Relaxed structures from a DFT study of Zn on Ir's site at the 1/2⟨110⟩ edge dislocation in Ir (Fm-3m)

They can include metastable forms and reference structures, such as a clean host or a free molecule. Learned potentials proposed many of the starting structures, and made any amorphous part.

The defect in the dipole's cell (Ir743Zn), relaxed in PBEsol with the first 504 atoms held:
744
Lattice="42.242 0 0 0.0701 26.5451 2.3458 0 0 9.383" pbc="T T T"
Ir 19.674 1.133 0.743
Ir 2.668 1.22 0.73
Ir 16.853 1.278 0.72
Ir 5.489 1.352 0.706
Ir 8.315 1.439 0.677
Ir 11.181 1.449 0.669
Ir 14.026 1.4 0.69
Ir 28.224 7.383 0.734
Ir 30.926 7.353 0.733
Ir 33.63 7.372 0.733
Ir 36.332 7.435 0.734
Ir 25.526 7.457 0.736
Ir 39.026 7.532 0.736
Ir 22.84 7.565 0.741
Ir 41.702 7.654 0.747
Ir 36.507 0.834 0.788
Ir 22.484 0.992 0.763
Ir 39.303 0.955 0.769
Ir 42.103 1.085 0.75
Ir 20.177 7.7 0.76
Ir 2.107 7.796 0.775
Ir 17.555 7.863 0.803
Ir 4.707 7.96 0.83
Ir 7.276 8.044 0.896
Ir 9.841 8.022 0.949
Ir 12.414 8.031 0.931
Ir 14.977 8.009 0.867
Ir 6.8 3.602 1.431
Ir 9.733 3.622 1.377
Ir 12.665 3.618 1.392
Ir 26.747 3.003 1.547
Ir 23.969 3.109 1.533
Ir 37.836 3.08 1.538
Ir 21.181 3.238 1.515
Ir 40.616 3.198 1.523
Ir 1.162 3.329 1.503
Ir 18.383 3.382 1.49
Ir 3.962 3.468 1.474
Ir 15.565 3.534 1.456
Ir 37.622 9.698 1.511
Ir 40.283 9.813 1.522
Ir 0.686 9.95 1.541
Ir 21.604 9.854 1.529
Ir 29.52 2.937 1.554
Ir 32.292 2.931 1.555
Ir 35.063 2.984 1.55
Ir 18.97 10.005 1.554
Ir 3.313 10.1 1.57
Ir 5.931 10.223 1.606
Ir 13.737 10.248 1.623
Ir 16.351 10.158 1.589
Ir 8.541 10.271 1.633
Ir 11.137 10.272 1.638
Ir 0.492 16.664 1.564
Ir 3.149 16.787 1.577
Ir 16.514 16.827 1.579
Ir 5.818 16.881 1.584
Ir 8.494 16.936 1.588
Ir 11.169 16.945 1.59
Ir 13.844 16.908 1.586
Ir 8.284 5.759 2.011
Ir 11.192 5.761 1.983
Ir 14.15 5.728 2.069
Ir 17.116 5.632 2.23
Ir 5.264 5.703 2.182
Ir 30.916 5.138 2.314
Ir 25.435 5.249 2.306
Ir 28.178 5.171 2.312
Ir 33.652 5.159 2.313
Ir 36.393 5.227 2.308
Ir 39.138 5.327 2.3
Ir 22.684 5.359 2.296
Ir 41.892 5.447 2.288
Ir 19.923 5.49 2.277
Ir 2.424 5.579 2.26
Ir 38.904 11.98 2.296
Ir 41.544 12.115 2.315
Ir 20.355 12.164 2.323
Ir 1.937 12.261 2.339
Ir 41.312 18.822 2.337
Ir 21.048 25.434 2.341
Ir 40.864 25.39 2.347
Ir 1.424 25.523 2.329
Ir 4.221 25.648 2.309
Ir 18.241 25.573 2.321
Ir 7.017 25.749 2.291
Ir 15.44 25.696 2.301
Ir 9.823 25.798 2.282
Ir 12.638 25.779 2.285
Ir 17.726 12.317 2.352
Ir 4.569 12.395 2.368
Ir 15.094 12.433 2.383
Ir 7.204 12.476 2.398
Ir 9.835 12.503 2.415
Ir 12.462 12.49 2.409
Ir 1.739 18.95 2.353
Ir 17.926 18.993 2.353
Ir 4.428 19.056 2.357
Ir 7.128 19.131 2.358
Ir 15.235 19.091 2.356
Ir 9.832 19.166 2.358
Ir 12.534 19.152 2.358
Ir 6.901 1.404 3.036
Ir 12.611 1.437 3.022
Ir 9.741 1.451 3.015
Ir 37.904 0.892 3.124
Ir 40.702 1.019 3.105
Ir 21.08 1.062 3.099
Ir 1.263 1.153 3.086
Ir 18.266 1.205 3.077
Ir 4.078 1.289 3.065
Ir 15.44 1.345 3.052
Ir 26.874 7.415 3.08
Ir 29.575 7.362 3.079
Ir 32.278 7.357 3.079
Ir 34.981 7.399 3.079
Ir 24.181 7.507 3.083
Ir 37.68 7.48 3.08
Ir 21.505 7.63 3.094
Ir 40.367 7.59 3.086
Ir 0.788 7.722 3.104
Ir 18.86 7.777 3.123
Ir 3.413 7.877 3.145
Ir 40.161 14.284 3.102
Ir 0.554 14.429 3.126
Ir 19.109 14.479 3.132
Ir 3.196 14.561 3.144
Ir 16.465 14.604 3.149
Ir 0.226 21.094 3.146
Ir 2.979 21.211 3.135
Ir 5.723 21.307 3.128
Ir 13.938 21.339 3.125
Ir 16.682 21.254 3.132
Ir 8.463 21.368 3.123
Ir 11.2 21.38 3.123
Ir 16.264 7.949 3.179
Ir 5.994 8.019 3.209
Ir 13.695 8.034 3.247
Ir 5.849 14.661 3.157
Ir 8.505 14.715 3.168
Ir 11.159 14.723 3.171
Ir 13.813 14.687 3.163
Ir 8.557 8.041 3.273
Ir 11.129 8.018 3.297
Ir 8.262 3.624 3.741
Ir 11.193 3.619 3.722
Ir 19.783 3.308 3.849
Ir 2.56 3.398 3.836
Ir 5.374 3.54 3.803
Ir 16.979 3.456 3.82
Ir 14.134 3.597 3.773
Ir 30.906 2.926 3.9
Ir 28.134 2.964 3.897
Ir 33.677 2.951 3.899
Ir 36.449 3.028 3.89
Ir 25.36 3.052 3.886
Ir 39.225 3.137 3.877
Ir 22.576 3.172 3.871
Ir 42.009 3.262 3.859
Ir 36.286 9.652 3.853
Ir 22.928 9.787 3.867
Ir 38.954 9.752 3.861
Ir 20.285 9.927 3.886
Ir 41.608 9.879 3.876
Ir 2.001 10.024 3.9
Ir 17.659 10.085 3.916
Ir 4.623 10.17 3.934
Ir 41.413 16.594 3.9
Ir 1.818 16.728 3.917
Ir 4.482 16.838 3.927
Ir 17.845 16.773 3.92
Ir 7.156 16.914 3.933
Ir 9.832 16.946 3.935
Ir 12.507 16.933 3.934
Ir 15.18 16.873 3.929
Ir 40.962 23.214 3.93
Ir 1.507 23.342 3.911
Ir 18.154 23.39 3.906
Ir 4.286 23.459 3.897
Ir 7.058 23.548 3.886
Ir 15.374 23.501 3.892
Ir 9.83 23.593 3.882
Ir 12.601 23.575 3.884
Ir 15.043 10.213 3.953
Ir 7.238 10.257 3.968
Ir 9.84 10.274 3.984
Ir 12.435 10.265 3.979
Ir 9.744 5.763 4.33
Ir 6.777 5.737 4.43
Ir 12.648 5.752 4.35
Ir 15.676 5.691 4.517
Ir 24.061 5.301 4.647
Ir 37.765 5.274 4.65
Ir 21.305 5.423 4.634
Ir 40.514 5.385 4.641
Ir 1.031 5.513 4.623
Ir 3.833 5.646 4.58
Ir 18.526 5.561 4.604
Ir 5.619 25.703 4.646
Ir 14.04 25.745 4.637
Ir 8.418 25.781 4.63
Ir 11.232 25.798 4.628
Ir 29.547 5.148 4.66
Ir 32.284 5.142 4.66
Ir 26.807 5.205 4.655
Ir 35.022 5.188 4.657
Ir 40.225 12.045 4.651
Ir 0.62 12.187 4.672
Ir 19.04 12.241 4.683
Ir 3.253 12.332 4.699
Ir 5.886 12.443 4.729
Ir 16.41 12.382 4.713
Ir 13.778 12.468 4.744
Ir 0.401 18.888 4.692
Ir 3.081 19.006 4.701
Ir 16.582 19.046 4.701
Ir 5.777 19.098 4.703
Ir 13.885 19.127 4.703
Ir 8.48 19.154 4.704
Ir 11.183 19.165 4.704
Ir 39.46 25.323 4.703
Ir 19.644 25.504 4.677
Ir 42.266 25.457 4.684
Ir 2.823 25.587 4.665
Ir 16.84 25.638 4.656
Ir 8.52 12.495 4.755
Ir 11.148 12.501 4.761
Ir 19.675 1.132 5.434
Ir 42.103 1.085 5.442
Ir 2.668 1.22 5.422
Ir 16.853 1.279 5.411
Ir 5.489 1.353 5.398
Ir 8.315 1.439 5.369
Ir 11.181 1.449 5.36
Ir 14.027 1.4 5.381
Ir 28.224 7.383 5.425
Ir 30.926 7.353 5.424
Ir 33.63 7.372 5.425
Ir 36.332 7.435 5.425
Ir 25.526 7.457 5.427
Ir 39.026 7.532 5.428
Ir 22.84 7.565 5.433
Ir 41.702 7.653 5.439
Ir 36.507 0.834 5.479
Ir 22.484 0.992 5.455
Ir 39.303 0.955 5.46
Ir 20.177 7.7 5.451
Ir 2.107 7.796 5.467
Ir 17.555 7.863 5.494
Ir 4.706 7.96 5.521
Ir 41.478 14.357 5.46
Ir 1.874 14.498 5.481
Ir 17.789 14.546 5.487
Ir 4.521 14.617 5.497
Ir 7.177 14.694 5.509
Ir 9.832 14.725 5.517
Ir 12.485 14.711 5.514
Ir 15.139 14.652 5.502
Ir 41.089 21.03 5.501
Ir 1.604 21.155 5.486
Ir 18.057 21.2 5.483
Ir 4.352 21.263 5.477
Ir 7.094 21.343 5.471
Ir 15.309 21.3 5.474
Ir 9.832 21.38 5.468
Ir 12.568 21.366 5.469
Ir 7.276 8.044 5.588
Ir 9.841 8.022 5.641
Ir 12.414 8.031 5.622
Ir 14.977 8.009 5.559
Ir 15.564 3.534 6.148
Ir 6.8 3.602 6.122
Ir 9.733 3.622 6.068
Ir 12.665 3.618 6.084
Ir 29.52 2.937 6.245
Ir 32.292 2.931 6.246
Ir 26.747 3.003 6.238
Ir 35.063 2.984 6.241
Ir 23.969 3.109 6.225
Ir 37.836 3.08 6.229
Ir 21.181 3.238 6.207
Ir 40.616 3.198 6.214
Ir 1.162 3.329 6.194
Ir 18.384 3.381 6.181
Ir 3.962 3.468 6.166
Ir 37.622 9.698 6.203
Ir 40.283 9.813 6.213
Ir 0.686 9.95 6.232
Ir 21.604 9.854 6.221
Ir 18.97 10.005 6.245
Ir 2.897 23.403 6.249
Ir 16.763 23.449 6.244
Ir 5.673 23.508 6.236
Ir 13.988 23.544 6.232
Ir 8.444 23.577 6.229
Ir 11.215 23.592 6.228
Ir 3.313 10.1 6.262
Ir 5.931 10.223 6.298
Ir 13.737 10.248 6.314
Ir 16.351 10.158 6.28
Ir 8.541 10.271 6.324
Ir 11.137 10.272 6.33
Ir 0.492 16.664 6.256
Ir 3.149 16.787 6.269
Ir 16.514 16.827 6.271
Ir 5.818 16.881 6.276
Ir 8.494 16.936 6.28
Ir 11.169 16.945 6.281
Ir 13.844 16.908 6.277
Ir 39.565 23.145 6.288
Ir 0.115 23.28 6.266
Ir 19.548 23.326 6.261
Ir 8.284 5.759 6.702
Ir 11.192 5.761 6.675
Ir 14.15 5.728 6.76
Ir 17.116 5.632 6.922
Ir 5.264 5.703 6.873
Ir 30.916 5.138 7.006
Ir 25.435 5.249 6.998
Ir 28.178 5.17 7.004
Ir 33.652 5.159 7.005
Ir 36.393 5.227 7
Ir 39.138 5.327 6.992
Ir 22.684 5.359 6.987
Ir 41.892 5.447 6.98
Ir 19.923 5.49 6.968
Ir 2.424 5.579 6.952
Ir 38.904 11.98 6.988
Ir 41.544 12.115 7.006
Ir 20.355 12.164 7.015
Ir 1.936 12.261 7.031
Ir 17.726 12.317 7.043
Ir 41.312 18.822 7.029
Ir 1.739 18.95 7.044
Ir 17.926 18.993 7.044
Ir 4.428 19.056 7.048
Ir 7.128 19.131 7.049
Ir 15.235 19.091 7.048
Ir 9.832 19.166 7.05
Ir 12.534 19.152 7.049
Ir 21.048 25.434 7.033
Ir 40.864 25.39 7.039
Ir 1.424 25.523 7.02
Ir 4.221 25.648 7.001
Ir 18.241 25.573 7.013
Ir 7.017 25.749 6.983
Ir 15.441 25.696 6.992
Ir 9.823 25.798 6.973
Ir 12.638 25.779 6.977
Ir 4.569 12.395 7.059
Ir 15.094 12.433 7.075
Ir 7.204 12.476 7.089
Ir 9.835 12.503 7.106
Ir 12.462 12.49 7.101
Ir 15.44 1.345 7.743
Ir 6.901 1.405 7.728
Ir 12.611 1.437 7.714
Ir 9.741 1.451 7.706
Ir 37.904 0.892 7.816
Ir 40.702 1.019 7.797
Ir 21.08 1.062 7.791
Ir 1.264 1.153 7.778
Ir 18.266 1.205 7.769
Ir 4.078 1.289 7.756
Ir 26.874 7.415 7.772
Ir 29.575 7.362 7.77
Ir 32.278 7.357 7.77
Ir 34.981 7.399 7.771
Ir 24.181 7.507 7.775
Ir 37.68 7.48 7.772
Ir 21.505 7.63 7.786
Ir 40.367 7.59 7.777
Ir 0.788 7.722 7.796
Ir 18.86 7.777 7.815
Ir 3.413 7.877 7.837
Ir 40.161 14.284 7.794
Ir 0.554 14.429 7.817
Ir 19.109 14.479 7.824
Ir 3.196 14.561 7.835
Ir 16.465 14.604 7.841
Ir 5.849 14.661 7.849
Ir 0.226 21.094 7.838
Ir 2.979 21.211 7.827
Ir 5.723 21.307 7.819
Ir 13.938 21.339 7.817
Ir 16.682 21.254 7.824
Ir 8.463 21.368 7.815
Ir 11.2 21.38 7.814
Ir 16.264 7.949 7.87
Ir 5.994 8.019 7.9
Ir 13.695 8.034 7.938
Ir 8.505 14.715 7.86
Ir 11.159 14.723 7.863
Ir 13.813 14.687 7.855
Ir 8.558 8.041 7.964
Ir 11.129 8.018 7.988
Ir 8.262 3.625 8.433
Ir 11.194 3.619 8.413
Ir 19.783 3.308 8.541
Ir 2.56 3.398 8.527
Ir 5.374 3.54 8.494
Ir 16.979 3.456 8.511
Ir 14.134 3.597 8.465
Ir 36.286 9.652 8.545
Ir 30.906 2.926 8.592
Ir 28.134 2.964 8.589
Ir 33.677 2.951 8.591
Ir 36.449 3.028 8.582
Ir 25.359 3.052 8.578
Ir 39.225 3.137 8.568
Ir 22.576 3.172 8.562
Ir 42.009 3.262 8.551
Ir 22.928 9.787 8.558
Ir 38.954 9.752 8.553
Ir 20.285 9.927 8.577
Ir 41.608 9.879 8.567
Ir 2.001 10.024 8.591
Ir 17.659 10.085 8.608
Ir 4.623 10.17 8.625
Ir 15.043 10.213 8.644
Ir 41.413 16.594 8.592
Ir 1.818 16.728 8.609
Ir 4.482 16.838 8.619
Ir 17.845 16.773 8.612
Ir 7.156 16.914 8.624
Ir 9.832 16.946 8.627
Ir 12.507 16.933 8.625
Ir 15.18 16.873 8.62
Ir 40.962 23.214 8.622
Ir 1.507 23.342 8.603
Ir 18.154 23.39 8.598
Ir 4.286 23.459 8.588
Ir 7.058 23.548 8.577
Ir 15.374 23.501 8.583
Ir 9.83 23.593 8.574
Ir 12.601 23.575 8.575
Ir 7.238 10.257 8.659
Ir 9.84 10.274 8.675
Ir 12.435 10.265 8.671
Ir 9.744 5.764 9.022
Ir 12.648 5.752 9.041
Ir 6.776 5.737 9.122
Ir 15.676 5.691 9.209
Ir 26.807 5.205 9.347
Ir 35.022 5.188 9.348
Ir 24.061 5.301 9.339
Ir 37.765 5.274 9.342
Ir 21.305 5.423 9.326
Ir 40.515 5.385 9.332
Ir 1.031 5.513 9.315
Ir 3.833 5.646 9.271
Ir 18.526 5.561 9.295
Ir 40.225 12.045 9.342
Ir 16.84 25.638 9.348
Ir 5.619 25.703 9.337
Ir 14.04 25.745 9.329
Ir 8.418 25.781 9.322
Ir 11.232 25.798 9.319
Ir 29.547 5.148 9.351
Ir 32.284 5.142 9.352
Ir 0.62 12.187 9.363
Ir 19.04 12.241 9.374
Ir 3.253 12.332 9.39
Ir 5.886 12.443 9.421
Ir 16.41 12.382 9.404
Ir 8.52 12.495 9.446
Ir 13.777 12.468 9.436
Ir 0.401 18.888 9.384
Ir 3.081 19.006 9.393
Ir 16.582 19.046 9.392
Ir 5.777 19.098 9.395
Ir 13.885 19.127 9.395
Ir 8.48 19.154 9.395
Ir 11.183 19.165 9.395
Ir 39.46 25.323 9.395
Ir 19.644 25.504 9.369
Ir 42.266 25.457 9.375
Ir 2.823 25.587 9.356
Ir 11.148 12.501 9.452
Ir 41.478 14.357 10.152
Ir 1.874 14.498 10.172
Ir 17.789 14.546 10.179
Ir 4.521 14.617 10.188
Ir 7.177 14.694 10.201
Ir 9.832 14.725 10.209
Ir 12.485 14.711 10.206
Ir 15.139 14.652 10.194
Ir 41.089 21.03 10.192
Ir 1.604 21.155 10.178
Ir 18.057 21.2 10.175
Ir 4.352 21.263 10.168
Ir 7.094 21.343 10.162
Ir 15.309 21.3 10.166
Ir 9.832 21.38 10.16
Ir 12.568 21.366 10.161
Ir 2.897 23.403 10.941
Ir 16.763 23.449 10.936
Ir 5.673 23.508 10.928
Ir 13.988 23.544 10.924
Ir 8.444 23.577 10.92
Ir 11.215 23.592 10.92
Ir 39.565 23.145 10.979
Ir 0.115 23.28 10.957
Ir 19.548 23.326 10.952
Ir 30.897 0.716 0.805
Ir 33.703 0.743 0.801
Ir 28.085 0.761 0.799
Ir 25.286 0.861 0.782
Ir 26.923 9.631 1.508
Ir 29.598 9.579 1.504
Ir 32.274 9.573 1.503
Ir 34.95 9.615 1.505
Ir 24.256 9.727 1.516
Ir 29.656 16.236 1.472
Ir 27.061 16.291 1.481
Ir 32.239 16.25 1.453
Ir 34.851 16.274 1.474
Ir 24.442 16.414 1.52
Ir 37.468 16.374 1.51
Ir 40.093 16.522 1.542
Ir 21.817 16.569 1.551
Ir 19.175 16.711 1.568
Ir 30.946 18.505 2.127
Ir 28.386 18.44 2.229
Ir 33.515 18.472 2.173
Ir 36.088 18.518 2.243
Ir 28.287 11.815 2.276
Ir 30.944 11.788 2.267
Ir 33.597 11.809 2.271
Ir 25.635 11.896 2.288
Ir 36.253 11.873 2.283
Ir 22.99 12.019 2.304
Ir 25.837 18.55 2.262
Ir 23.242 18.718 2.319
Ir 38.676 18.672 2.3
Ir 20.601 18.867 2.342
Ir 29.522 25.071 2.414
Ir 32.387 25.055 2.408
Ir 35.23 25.132 2.393
Ir 26.69 25.153 2.382
Ir 23.862 25.293 2.362
Ir 38.054 25.256 2.367
Ir 29.635 14.006 3.039
Ir 32.262 14.015 3.027
Ir 34.894 14.053 3.046
Ir 29.49 0.73 3.149
Ir 26.686 0.806 3.137
Ir 35.106 0.784 3.14
Ir 23.886 0.925 3.118
Ir 27.005 14.068 3.056
Ir 37.528 14.145 3.075
Ir 24.372 14.181 3.086
Ir 21.743 14.332 3.111
Ir 19.434 21.14 3.144
Ir 32.302 0.723 3.151
Ir 36.877 20.836 3.23
Ir 25.003 20.866 3.21
Ir 22.196 21.008 3.164
Ir 39.702 20.963 3.167
Ir 28.001 20.77 3.376
Ir 30.924 20.754 3.435
Ir 33.899 20.765 3.387
Ir 30.936 9.57 3.849
Ir 33.612 9.589 3.85
Ir 30.955 16.241 3.806
Ir 33.55 16.25 3.809
Ir 28.359 16.252 3.824
Ir 36.161 16.313 3.838
Ir 28.26 9.598 3.853
Ir 25.589 9.675 3.857
Ir 25.747 16.34 3.851
Ir 38.781 16.446 3.872
Ir 23.13 16.491 3.884
Ir 20.498 16.642 3.907
Ir 20.942 23.259 3.925
Ir 29.47 22.891 4.049
Ir 32.418 22.883 4.038
Ir 35.342 22.939 3.992
Ir 26.564 22.962 3.98
Ir 23.741 23.116 3.95
Ir 38.165 23.076 3.955
Ir 29.676 18.485 4.51
Ir 32.243 18.49 4.485
Ir 34.807 18.48 4.548
Ir 29.616 11.803 4.613
Ir 32.271 11.792 4.614
Ir 34.925 11.835 4.623
Ir 26.961 11.851 4.628
Ir 37.579 11.922 4.635
Ir 24.311 11.952 4.642
Ir 27.119 18.493 4.576
Ir 24.543 18.632 4.637
Ir 37.378 18.588 4.618
Ir 21.672 12.091 4.659
Ir 21.928 18.796 4.677
Ir 39.988 18.75 4.669
Ir 19.268 18.933 4.696
Ir 28.102 25.104 4.744
Ir 33.811 25.087 4.749
Ir 25.277 25.219 4.718
Ir 36.642 25.19 4.724
Ir 22.452 25.365 4.697
Ir 30.958 25.059 4.762
Ir 28.319 14.037 5.392
Ir 30.95 14.011 5.374
Ir 33.577 14.03 5.379
Ir 25.687 14.118 5.415
Ir 36.211 14.092 5.406
Ir 38.845 14.213 5.435
Ir 23.059 14.257 5.445
Ir 30.894 0.716 5.497
Ir 33.707 0.748 5.494
Ir 28.088 0.76 5.491
Ir 25.287 0.862 5.473
Ir 20.427 14.408 5.469
Ir 23.597 20.939 5.531
Ir 38.299 20.897 5.534
Ir 20.814 21.075 5.498
Ir 26.444 20.813 5.614
Ir 35.391 20.794 5.66
Ir 29.513 20.748 5.805
Ir 32.408 20.758 5.77
Ir 26.923 9.632 6.2
Ir 29.598 9.581 6.194
Ir 32.275 9.574 6.194
Ir 34.949 9.617 6.197
Ir 24.257 9.729 6.208
Ir 29.66 16.249 6.161
Ir 32.25 16.243 6.156
Ir 27.055 16.29 6.186
Ir 34.853 16.274 6.169
Ir 24.444 16.416 6.217
Ir 37.471 16.374 6.201
Ir 40.094 16.522 6.234
Ir 21.817 16.569 6.243
Ir 19.175 16.711 6.261
Ir 25.146 23.044 6.311
Ir 36.759 23.005 6.316
Ir 22.341 23.189 6.282
Ir 28.004 22.899 6.356
Ir 30.958 22.895 6.403
Ir 33.891 22.902 6.366
Ir 30.96 18.519 6.811
Ir 28.414 18.469 6.879
Ir 33.519 18.473 6.862
Ir 36.089 18.519 6.93
Ir 28.289 11.812 6.967
Ir 30.943 11.786 6.958
Ir 33.594 11.817 6.966
Ir 25.637 11.905 6.982
Ir 36.253 11.874 6.975
Ir 22.991 12.02 6.996
Ir 25.851 18.554 6.957
Ir 23.245 18.718 7.003
Ir 38.676 18.673 6.992
Ir 20.604 18.868 7.035
Ir 29.52 25.068 7.099
Ir 32.395 25.07 7.108
Ir 35.229 25.133 7.081
Ir 26.69 25.155 7.078
Ir 23.861 25.293 7.053
Ir 38.053 25.255 7.058
Ir 29.637 14.019 7.724
Ir 32.264 14.012 7.719
Ir 27.003 14.064 7.746
Ir 34.895 14.055 7.738
Ir 29.49 0.73 7.843
Ir 32.3 0.72 7.842
Ir 26.687 0.805 7.827
Ir 35.108 0.786 7.834
Ir 23.885 0.926 7.81
Ir 37.528 14.147 7.766
Ir 24.373 14.185 7.778
Ir 21.744 14.333 7.803
Ir 19.433 21.139 7.835
Ir 36.884 20.835 7.916
Ir 25.019 20.871 7.911
Ir 22.199 21.007 7.855
Ir 39.703 20.964 7.86
Ir 27.941 20.77 8.045
Ir 31.002 20.77 8.136
Ir 33.862 20.766 8.094
Ir 28.261 9.598 8.543
Ir 30.936 9.57 8.54
Ir 33.612 9.589 8.54
Ir 25.588 9.675 8.548
Ir 28.363 16.233 8.513
Ir 30.947 16.226 8.498
Ir 25.756 16.348 8.543
Ir 33.545 16.255 8.5
Ir 36.16 16.315 8.529
Ir 38.78 16.45 8.565
Ir 23.133 16.492 8.575
Ir 20.499 16.644 8.599
Ir 23.743 23.116 8.642
Ir 38.166 23.077 8.646
Ir 20.943 23.259 8.616
Ir 29.461 22.862 8.732
Ir 32.439 22.908 8.75
Ir 35.333 22.937 8.68
Ir 26.565 22.973 8.678
Zn 29.683 18.519 9.167
Ir 32.211 18.483 9.19
Ir 34.79 18.482 9.238
Ir 26.961 11.849 9.32
Ir 29.615 11.801 9.307
Ir 32.27 11.792 9.306
Ir 34.926 11.836 9.315
Ir 37.579 11.922 9.326
Ir 24.31 11.952 9.333
Ir 27.166 18.493 9.28
Ir 24.563 18.635 9.326
Ir 37.363 18.59 9.309
Ir 21.672 12.09 9.35
Ir 21.946 18.798 9.369
Ir 39.986 18.751 9.36
Ir 19.271 18.933 9.386
Ir 28.108 25.101 9.436
Ir 30.945 25.057 9.449
Ir 33.82 25.094 9.445
Ir 25.272 25.223 9.411
Ir 36.641 25.189 9.414
Ir 22.453 25.364 9.388
Ir 28.321 14.035 10.081
Ir 30.949 14.009 10.066
Ir 33.576 14.03 10.071
Ir 25.688 14.117 10.107
Ir 36.21 14.093 10.098
Ir 38.844 14.213 10.126
Ir 23.059 14.256 10.137
Ir 20.428 14.407 10.16
Ir 23.597 20.936 10.219
Ir 38.299 20.896 10.226
Ir 20.813 21.074 10.188
Ir 26.463 20.813 10.32
Ir 35.421 20.791 10.334
Ir 29.458 20.733 10.443
Ir 32.391 20.753 10.48
Ir 25.146 23.041 11.004
Ir 36.76 23.008 11.006
Ir 22.341 23.188 10.973
Ir 28.009 22.906 11.051
Ir 30.922 22.885 11.083
Ir 33.907 22.892 11.061
